Relaxed structures: amorphous Co75Nb13Si12

A learned potential made each cell by melting and quenching, and DFT then relaxed it at 0 K.

A cell of the glass, with its volume free (Co75Nb13Si12), relaxed in r2SCAN:
100
Lattice="10.5733 0 0 0 10.5733 0 0 0 10.5733" pbc="T T T"
Co 1.743 4.308 0.061
Si 7.969 0.531 0.246
Co 6.338 7.068 0.25
Co 5.167 3.049 0.514
Nb 9.388 3.876 0.773
Co 0.422 8.035 1.018
Co 9.896 1.418 1.121
Co 8.503 6.438 1.124
Co 1.41 10.531 1.148
Co 2.825 8.615 1.242
Co 3.161 2.073 1.336
Co 7.266 2.633 1.385
Si 5.077 8.911 1.426
Co 5.678 0.731 1.484
Co 6.242 4.925 1.723
Co 4.354 6.673 1.742
Co 7.397 9.2 1.687
Co 0.97 3.012 2.091
Co 9.767 9.827 2.057
Nb 3.383 4.449 2.19
Co 0.221 5.534 2.196
Co 7.852 0.757 2.623
Co 2.095 6.867 2.628
Nb 3.453 0.105 2.87
Si 9.614 7.574 2.881
Co 5.052 2.689 2.986
Co 9.247 2.739 3.052
Co 8.33 5.156 3.065
Nb 6.767 7.281 3.087
Co 0.622 0.82 3.216
Co 1.324 9.045 3.234
Co 3.958 8.301 3.433
Co 5.87 9.775 3.585
Co 2.592 2.378 3.743
Si 7.115 3.291 3.667
Co 1.566 4.626 3.935
Co 5.524 5.116 3.939
Co 8.236 9.357 3.949
Co 3.394 6.05 4.451
Co 0.6 6.845 4.465
Si 9.241 0.801 4.619
Co 0.363 2.73 4.558
Co 6.851 1.018 4.703
Co 9.884 4.882 4.684
Si 4.502 1.526 4.892
Co 8.721 7.26 5.013
Co 3.722 3.883 5.142
Co 5.331 7.397 5.13
Co 10.408 9.315 5.139
Co 7.492 5.139 5.279
Nb 2.08 0.379 5.488
Co 8.541 2.89 5.532
Nb 2.566 8.143 5.509
Co 4.55 9.899 5.599
Co 5.942 3.198 5.688
Nb 6.961 9.253 6.109
Co 2.013 2.887 6.213
Co 1.613 5.381 6.207
Co 0.021 1.322 6.404
Co 5.205 5.334 6.425
Si 0.349 7.442 6.687
Co 10.353 3.72 6.757
Co 9.36 5.804 6.869
Co 7.107 6.73 6.851
Si 9.277 10.327 7.025
Nb 7.063 1.601 7.196
Co 4.685 7.768 7.308
Nb 4.143 1.696 7.458
Co 7.586 4.276 7.543
Co 8.914 8.203 7.516
Co 0.827 9.559 7.49
Si 3.263 9.693 7.635
Co 2.391 7.491 8.017
Co 5.441 10.156 8.029
Nb 3.331 5.134 8.17
Co 1.825 0.974 8.301
Co 1.413 3.309 8.375
Co 0.806 5.603 8.403
Co 5.558 3.611 8.545
Si 6.685 8.232 8.596
Nb 9.859 1.766 8.739
Co 5.832 6.025 8.664
Co 7.88 10.375 8.678
Co 9.53 4.322 8.918
Co 8.312 6.37 9.057
Co 0.148 7.759 9.05
Co 7.782 2.622 9.535
Co 5.914 1.378 9.63
Co 3.415 2.823 9.58
Co 4.257 7.946 9.727
Si 1.82 9.039 9.754
Co 10.419 10.233 9.928
Nb 3.76 0.158 10.249
Co 7.105 4.717 10.189
Co 6.18 9.637 10.249
Nb 8.718 8.495 10.312
Co 4.487 5.223 10.429
Co 1.283 1.913 10.454
Si 10.49 6.053 10.481
Co 2.32 6.614 10.46

A cell of the glass, with its volume free (Co75Nb13Si12), relaxed in r2SCAN:
100
Lattice="10.5768 0 0 0 10.5768 0 0 0 10.5768" pbc="T T T"
Co 8.432 9.819 0.081
Nb 9.384 3.711 0.26
Co 4.461 10.18 0.431
Co 10.454 0.851 0.608
Co 3.494 6.075 0.638
Co 7.868 6.027 0.698
Co 2.654 8.743 0.715
Co 3.265 3.335 0.863
Co 9.478 7.911 1.047
Co 6.529 3.099 1.09
Si 8.281 1.42 1.186
Co 1.138 7.07 1.21
Si 1.086 2.641 1.522
Co 5.493 5.114 1.587
Co 5.247 7.606 1.622
Si 0.793 9.655 1.79
Co 6.573 10.12 2.005
Co 2.392 0.787 2.102
Co 1.616 4.92 2.067
Co 9.852 5.707 2.08
Nb 4.809 1.662 2.206
Co 7.65 8.009 2.3
Co 9.062 10.093 2.307
Co 8.256 3.698 2.516
Co 4.142 9.609 2.658
Co 7.38 5.773 2.929
Nb 2.924 7.398 3.01
Co 10.423 3.597 3.194
Co 7.423 1.56 3.334
Nb 3.714 4.525 3.361
Nb 10.269 7.965 3.479
Nb 10.483 1.08 3.585
Co 2.042 2.749 3.641
Co 6.129 3.773 3.64
Si 5.978 8.604 3.801
Co 5.336 6.351 3.862
Co 1.818 9.715 3.874
Co 5.773 0.246 4.331
Si 3.469 0.513 4.298
Co 9.202 5.406 4.324
Nb 1.095 5.521 4.432
Nb 8.297 9.734 4.634
Co 7.676 7.297 4.737
Co 8.593 2.969 4.831
Co 4.201 2.494 4.897
Co 4.067 8.725 4.968
Co 1.809 7.898 5.317
Co 3.446 6.269 5.433
Co 6.381 2.389 5.507
Co 7.199 5.03 5.453
Co 1.693 1.329 5.574
Si 0.305 9.802 5.59
Co 0.129 3.449 5.667
Si 5.023 4.578 5.821
Co 9.97 7.458 5.843
Co 5.632 6.904 6.112
Co 9.825 1.211 6.217
Nb 2.592 3.727 6.286
Co 6.259 9.168 6.316
Co 7.614 0.73 6.416
Co 2.721 9.998 6.427
Co 4.892 0.636 6.452
Co 9.324 5.231 6.645
Co 1.488 6.193 6.869
Si 7.534 3.394 7.13
Co 7.902 7.233 7.115
Co 3.642 8.01 7.271
Co 9.28 9.349 7.323
Co 1.085 8.446 7.424
Co 0.998 2.317 7.626
Co 4.96 3.094 7.619
Co 3.139 1.274 7.816
Co 6.335 5.252 7.841
Co 0.768 0.132 7.927
Co 9.501 3.253 8.084
Si 6.292 1.293 8.196
Nb 3.82 5.689 8.159
Co 10.071 6.945 8.158
Co 0.708 4.707 8.308
Si 5.896 7.712 8.267
Co 7.287 9.703 8.419
Co 4.846 10.052 8.604
Co 8.381 5.288 8.94
Co 2.63 9.471 8.911
Nb 9.056 1.062 9.026
Si 2.929 3.309 8.986
Co 1.883 7.103 9.279
Co 7.149 3.086 9.372
Co 8.218 7.69 9.507
Co 4.68 1.893 9.845
Co 0.781 2.785 9.846
Co 4.168 7.919 9.805
Nb 0.164 9.047 9.8
Si 5.142 4.154 9.935
Co 5.929 6.301 10.095
Nb 2.319 0.903 10.269
Co 1.657 4.946 10.338
Co 10.206 6.137 10.258
Co 6.529 0.677 10.436
Co 6.343 8.77 10.484

A cell of the glass, with its volume free (Co75Nb13Si12), relaxed in r2SCAN:
100
Lattice="10.584 0 0 0 10.584 0 0 0 10.584" pbc="T T T"
Co 6.882 5.301 0.237
Co 7.705 10.131 0.207
Si 9.041 4.782 0.275
Co 4.374 5.424 0.348
Co 9.872 0.456 0.571
Si 2.527 6.842 0.589
Co 1.373 1.896 0.747
Co 0.42 6.058 0.721
Co 6.93 7.744 0.816
Co 5.456 3.403 0.877
Co 0.451 8.519 1.001
Co 2.288 4.235 1.081
Co 5.767 1.066 1.197
Co 4.625 7.632 1.407
Si 1.664 10.373 1.526
Si 9.79 2.548 1.656
Co 7.753 3.644 1.929
Co 8.951 9.018 1.884
Co 4.016 10.045 1.858
Co 3.587 2.053 1.974
Co 6.393 9.541 2.298
Co 10.213 4.662 2.427
Co 5.894 5.317 2.402
Nb 8.28 6.286 2.371
Co 2.453 8.299 2.448
Nb 7.917 0.934 2.706
Co 1.984 5.799 2.667
Co 3.878 4.301 2.842
Co 0.078 0.838 2.901
Co 10.46 7.158 3.032
Co 5.712 2.825 3.121
Nb 1.433 3.078 3.326
Si 6.15 7.559 3.273
Co 5.173 0.676 3.56
Co 4.074 6.51 3.571
Nb 2.702 0.265 3.973
Co 9.334 2.814 3.996
Co 4.386 8.854 3.953
Nb 0.087 9.353 4.036
Co 7.317 4.062 4.182
Co 8.267 8.193 4.231
Co 3.641 2.575 4.432
Si 0.622 5.533 4.45
Co 1.979 7.357 4.468
Co 9.003 5.505 4.724
Co 6.716 10.104 4.759
Co 6.365 6.03 4.908
Co 8.939 0.43 4.962
Co 2.754 4.902 4.994
Si 0.521 1.363 5.202
Co 7.017 2.027 5.197
Co 10.261 7.519 5.644
Co 0.362 3.726 5.662
Co 5.089 4.094 5.727
Co 2.007 9.101 5.778
Co 4.95 1.388 5.88
Co 6.273 8.253 5.954
Nb 3.908 6.994 6.079
Co 4.286 9.741 6.098
Si 2.413 3.121 6.376
Co 8.033 6.887 6.433
Co 8.526 9.231 6.443
Co 2.508 0.816 6.467
Co 7.367 4.423 6.569
Nb 9.095 2.268 6.708
Si 9.555 5.095 6.966
Nb 1.357 6.311 7.058
Nb 0.223 10.082 7.223
Co 5.866 6.205 7.312
Nb 6.489 0.027 7.471
Co 3.476 4.805 7.584
Co 4.205 2.42 7.724
Co 6.875 2.359 7.863
Co 0.669 3.694 8.005
Co 9.663 7.639 7.984
Co 5.021 8.489 7.969
Co 2.6 8.808 7.968
Co 3.814 0.075 8.409
Co 8.678 0.324 8.566
Co 2.047 1.97 8.661
Co 7.893 5.997 8.655
Co 8.755 3.75 8.756
Nb 5.707 4.244 8.849
Co 7.478 8.51 8.764
Co 3.559 6.854 8.898
Si 10.353 1.755 9.142
Co 10.357 5.654 9.057
Co 1.037 7.694 9.383
Si 5.36 1.612 9.544
Co 2.067 5.153 9.507
Co 5.776 6.925 9.583
Si 9.699 9.202 9.706
Co 1.208 10.391 9.671
Co 3.505 3.188 10.012
Nb 5.382 9.535 10.26
Nb 7.8 2.187 10.403
Co 0.33 3.651 10.378
Co 2.916 8.959 10.439
Co 9.013 7.167 10.488
Co 3.363 0.82 10.581

A cell of the glass, with its volume free (Co75Nb13Si12), relaxed in r2SCAN:
100
Lattice="10.5697 0 0 0 10.5697 0 0 0 10.5697" pbc="T T T"
Nb 0.651 10.034 0.12
Co 5.51 10.345 0.072
Co 8.509 2.955 0.315
Co 5.807 5.96 0.305
Co 2.191 1.341 0.888
Si 10.269 7.1 0.86
Co 0.245 2.77 0.983
Co 4.084 4.581 0.997
Co 1.277 5.216 0.999
Si 3.42 6.786 0.985
Nb 4.686 1.976 1.172
Co 5.155 8.258 1.232
Co 9.491 4.814 1.421
Co 7.391 9.331 1.425
Co 9.54 0.783 1.487
Co 7.148 1.404 1.478
Co 1.567 8.029 1.543
Co 3.423 10.012 1.488
Nb 7.691 6.812 1.662
Co 2.39 3.359 2.055
Co 9.788 8.986 2.11
Nb 6.793 4.058 2.234
Co 1.444 10.212 2.61
Co 5.488 10.445 2.561
Co 5.049 6.186 2.688
Co 9.018 2.665 2.843
Co 2.56 5.585 2.906
Co 0.962 1.856 3.04
Co 0.183 6.586 3.063
Co 3.308 1.35 3.193
Co 0.422 4.216 3.269
Si 6.14 8.326 3.348
Co 7.855 10.47 3.299
Co 4.348 3.659 3.354
Nb 3.215 8.072 3.408
Co 6.234 1.849 3.737
Co 8.814 5.358 3.672
Si 10.082 0.208 3.762
Co 8.447 8.011 3.802
Co 0.665 8.605 4.22
Co 6.724 6.088 4.282
Co 4.144 10.078 4.477
Si 4.001 5.601 4.728
Si 8.069 3.439 4.758
Co 5.925 3.976 5.001
Co 8.326 1.191 5.112
Co 10.463 2.202 5.053
Nb 2.203 3.645 5.135
Co 1.609 6.477 5.055
Co 4.941 7.666 5.141
Nb 1.828 0.283 5.307
Co 4.315 1.849 5.252
Co 9.798 6.847 5.356
Co 10.218 4.489 5.542
Nb 6.378 10.088 5.506
Nb 9.22 9.435 5.837
Co 2.861 8.608 5.926
Co 7.311 7.622 5.981
Co 8.088 5.266 6.248
Co 6.403 2 6.518
Co 5.684 5.844 6.498
Co 4.462 3.688 6.716
Co 0.659 8.402 6.735
Co 8.822 2.718 6.837
Co 4.148 0.166 6.905
Co 3.42 6.062 6.917
Co 0.193 0.737 7.194
Co 2.68 1.886 7.248
Co 0.578 3.099 7.318
Nb 0.786 5.769 7.386
Co 8.225 0.594 7.463
Nb 5.081 8.466 7.513
Co 6.667 4.105 7.749
Nb 9.027 7.076 7.849
Si 2.624 4.1 7.955
Co 7.535 8.967 8.03
Co 2.026 10.013 8.041
Si 2.537 7.759 8.089
Co 5.968 0.275 8.359
Si 9.158 4.197 8.404
Si 9.917 9.541 8.397
Co 6.649 6.436 8.476
Co 4.864 2.342 8.597
Co 7.339 2.279 8.92
Co 4.685 4.852 8.922
Si 1.437 1.584 9.197
Co 9.733 1.833 9.175
Co 0.708 7.89 9.347
Co 4.446 7.128 9.438
Co 3.548 0.557 9.528
Co 0.719 3.854 9.565
Co 2.385 5.844 9.554
Co 10.135 5.785 9.706
Nb 8.059 0.077 10.028
Co 3.018 3.159 10.031
Si 6.553 8.244 9.992
Co 7.91 5.226 10.124
Co 3.003 8.784 10.136
Co 8.874 8.279 10.176
Co 6.073 3.573 10.382
